Relaxed structures from a DFT study of H2O adsorbed on Ru(10-11)

They can include metastable forms and reference structures, such as a clean host or a free molecule. Learned potentials proposed many of the starting structures, and made any amorphous part.

A slab (H2ORu56), relaxed in rev-vdW-DF2 with the first 28 atoms held:
59
Lattice="9.7555 0 0 -4.8777 9.4871 0 0 0 22.5" pbc="T T F"
Ru 3.493 0 6
Ru 8.371 1.355 6
Ru 3.493 2.711 6
Ru -1.385 4.066 6
Ru 3.493 5.421 6
Ru -1.385 6.777 6
Ru 3.493 8.132 6
Ru 0.866 0 6.343
Ru 5.743 1.355 6.343
Ru 0.866 2.711 6.343
Ru 5.744 4.066 6.343
Ru 0.866 5.421 6.343
Ru 5.744 6.777 6.343
Ru 0.866 8.132 6.343
Ru 7.241 0 8.058
Ru 2.363 1.355 8.058
Ru 7.241 2.711 8.058
Ru 2.363 4.066 8.058
Ru -2.515 5.421 8.058
Ru 2.363 6.777 8.058
Ru -2.515 8.132 8.058
Ru 4.614 0 8.401
Ru -0.264 1.355 8.401
Ru 4.614 2.711 8.401
Ru -0.264 4.066 8.401
Ru 4.614 5.421 8.401
Ru -0.264 6.777 8.401
Ru 4.614 8.132 8.401
Ru 6.104 1.365 10.15
Ru 1.226 0.008 10.15
Ru 1.223 2.722 10.15
Ru 6.107 4.074 10.153
Ru 1.233 5.43 10.157
Ru 6.106 6.786 10.152
Ru 1.223 8.138 10.15
Ru 8.355 0.003 10.486
Ru 3.478 1.363 10.487
Ru 8.356 2.716 10.485
Ru 3.471 4.074 10.496
Ru -1.389 5.428 10.488
Ru 3.471 6.779 10.496
Ru -1.399 8.139 10.485
Ru 5.01 0.009 12.146
Ru 0.131 1.359 12.146
Ru 0.14 4.068 12.146
Ru 5.031 5.428 12.134
Ru 0.14 6.788 12.146
Ru 5.014 2.722 12.152
Ru 5.015 8.134 12.151
Ru 2.344 0.005 12.429
Ru 7.221 1.365 12.428
Ru 2.343 2.695 12.425
Ru 7.23 4.071 12.431
Ru -2.526 6.786 12.43
Ru 2.343 8.162 12.425
Ru 2.374 5.428 12.484
O 2.741 5.423 14.738
H 3.3 4.63 14.867
H 3.345 6.184 14.862

A slab (H2ORu56), relaxed in rev-vdW-DF2 with the first 28 atoms held:
59
Lattice="9.7555 0 0 -4.8777 9.4871 0 0 0 22.5" pbc="T T F"
Ru 3.493 0 6
Ru 8.371 1.355 6
Ru 3.493 2.711 6
Ru -1.385 4.066 6
Ru 3.493 5.421 6
Ru -1.385 6.777 6
Ru 3.493 8.132 6
Ru 0.866 0 6.343
Ru 5.743 1.355 6.343
Ru 0.866 2.711 6.343
Ru 5.744 4.066 6.343
Ru 0.866 5.421 6.343
Ru 5.744 6.777 6.343
Ru 0.866 8.132 6.343
Ru 7.241 0 8.058
Ru 2.363 1.355 8.058
Ru 7.241 2.711 8.058
Ru 2.363 4.066 8.058
Ru -2.515 5.421 8.058
Ru 2.363 6.777 8.058
Ru -2.515 8.132 8.058
Ru 4.614 0 8.401
Ru -0.264 1.355 8.401
Ru 4.614 2.711 8.401
Ru -0.264 4.066 8.401
Ru 4.614 5.421 8.401
Ru -0.264 6.777 8.401
Ru 4.614 8.132 8.401
Ru 1.223 5.432 10.149
Ru 1.228 0.009 10.151
Ru 6.103 1.362 10.153
Ru 1.225 2.718 10.152
Ru 6.104 4.076 10.15
Ru 6.106 6.785 10.154
Ru 1.229 8.143 10.159
Ru 8.35 0.001 10.498
Ru 3.48 1.363 10.486
Ru 8.354 2.714 10.487
Ru 3.479 4.073 10.485
Ru -1.399 5.425 10.485
Ru 3.471 6.788 10.498
Ru -1.389 8.138 10.486
Ru 5.012 0.011 12.147
Ru 0.14 1.36 12.149
Ru 5.01 2.721 12.147
Ru 0.132 4.07 12.147
Ru 0.136 6.777 12.144
Ru 5.029 8.138 12.141
Ru 5.012 5.432 12.152
Ru 2.35 0.008 12.429
Ru 7.221 1.381 12.427
Ru 2.346 2.717 12.43
Ru 7.222 4.077 12.429
Ru 2.341 5.407 12.422
Ru -2.527 6.781 12.432
Ru 2.379 8.143 12.48
O 2.494 8.073 14.752
H 3.354 7.64 14.926
H 1.811 7.414 14.993

A slab (H2ORu56), relaxed in rev-vdW-DF2 with the first 28 atoms held:
59
Lattice="9.7555 0 0 -4.8777 9.4871 0 0 0 22.5" pbc="T T F"
Ru 3.493 0 6
Ru 8.371 1.355 6
Ru 3.493 2.711 6
Ru -1.385 4.066 6
Ru 3.493 5.421 6
Ru -1.385 6.777 6
Ru 3.493 8.132 6
Ru 0.866 0 6.343
Ru 5.743 1.355 6.343
Ru 0.866 2.711 6.343
Ru 5.744 4.066 6.343
Ru 0.866 5.421 6.343
Ru 5.744 6.777 6.343
Ru 0.866 8.132 6.343
Ru 7.241 0 8.058
Ru 2.363 1.355 8.058
Ru 7.241 2.711 8.058
Ru 2.363 4.066 8.058
Ru -2.515 5.421 8.058
Ru 2.363 6.777 8.058
Ru -2.515 8.132 8.058
Ru 4.614 0 8.401
Ru -0.264 1.355 8.401
Ru 4.614 2.711 8.401
Ru -0.264 4.066 8.401
Ru 4.614 5.421 8.401
Ru -0.264 6.777 8.401
Ru 4.614 8.132 8.401
Ru 6.101 1.365 10.15
Ru 6.095 4.075 10.142
Ru 6.101 6.784 10.148
Ru 1.225 0.007 10.155
Ru 1.219 2.726 10.163
Ru 1.218 5.424 10.162
Ru 1.225 8.143 10.154
Ru 8.352 0.006 10.484
Ru 3.47 1.364 10.485
Ru -1.392 2.726 10.495
Ru 3.469 4.071 10.485
Ru -1.392 5.417 10.498
Ru 3.47 6.779 10.485
Ru -1.402 8.137 10.484
Ru 5.005 0.01 12.146
Ru 0.133 1.348 12.14
Ru 5.01 2.713 12.145
Ru 5.007 5.433 12.146
Ru 0.132 6.797 12.14
Ru 5.009 8.135 12.145
Ru 0.131 4.073 12.213
Ru 2.343 -0.001 12.432
Ru 7.219 1.363 12.429
Ru 2.369 2.703 12.43
Ru 7.188 4.074 12.411
Ru 2.368 5.441 12.429
Ru -2.537 6.783 12.429
Ru 2.343 8.148 12.43
O -0.082 4.082 14.499
H -0.669 3.313 14.667
H -0.633 4.878 14.66

A slab (H2ORu56), relaxed in rev-vdW-DF2 with the first 28 atoms held:
59
Lattice="9.7555 0 0 -4.8777 9.4871 0 0 0 22.5" pbc="T T F"
Ru 3.493 0 6
Ru 8.371 1.355 6
Ru 3.493 2.711 6
Ru -1.385 4.066 6
Ru 3.493 5.421 6
Ru -1.385 6.777 6
Ru 3.493 8.132 6
Ru 0.866 0 6.343
Ru 5.743 1.355 6.343
Ru 0.866 2.711 6.343
Ru 5.744 4.066 6.343
Ru 0.866 5.421 6.343
Ru 5.744 6.777 6.343
Ru 0.866 8.132 6.343
Ru 7.241 0 8.058
Ru 2.363 1.355 8.058
Ru 7.241 2.711 8.058
Ru 2.363 4.066 8.058
Ru -2.515 5.421 8.058
Ru 2.363 6.777 8.058
Ru -2.515 8.132 8.058
Ru 4.614 0 8.401
Ru -0.264 1.355 8.401
Ru 4.614 2.711 8.401
Ru -0.264 4.066 8.401
Ru 4.614 5.421 8.401
Ru -0.264 6.777 8.401
Ru 4.614 8.132 8.401
Ru 1.225 0.008 10.15
Ru 6.103 1.366 10.155
Ru 1.225 2.719 10.155
Ru 6.102 4.075 10.151
Ru 1.219 5.437 10.164
Ru 6.101 6.786 10.15
Ru 1.218 8.133 10.163
Ru 8.35 0.004 10.483
Ru 3.476 1.361 10.484
Ru 8.353 2.716 10.484
Ru 3.473 4.073 10.482
Ru -1.395 5.433 10.493
Ru 3.473 6.782 10.483
Ru -1.395 8.131 10.495
Ru 5.014 0.017 12.14
Ru 0.13 1.36 12.146
Ru 5.004 2.718 12.146
Ru 0.136 4.063 12.141
Ru 5.01 5.423 12.145
Ru 5.007 8.144 12.146
Ru 0.122 6.784 12.203
Ru 2.341 0.011 12.427
Ru 7.223 1.368 12.431
Ru 2.344 2.713 12.432
Ru 7.219 4.068 12.427
Ru 2.368 5.42 12.43
Ru -2.559 6.785 12.422
Ru 2.367 8.146 12.43
O -0.263 6.793 14.467
H 0.257 6.021 14.777
H 0.223 7.592 14.763
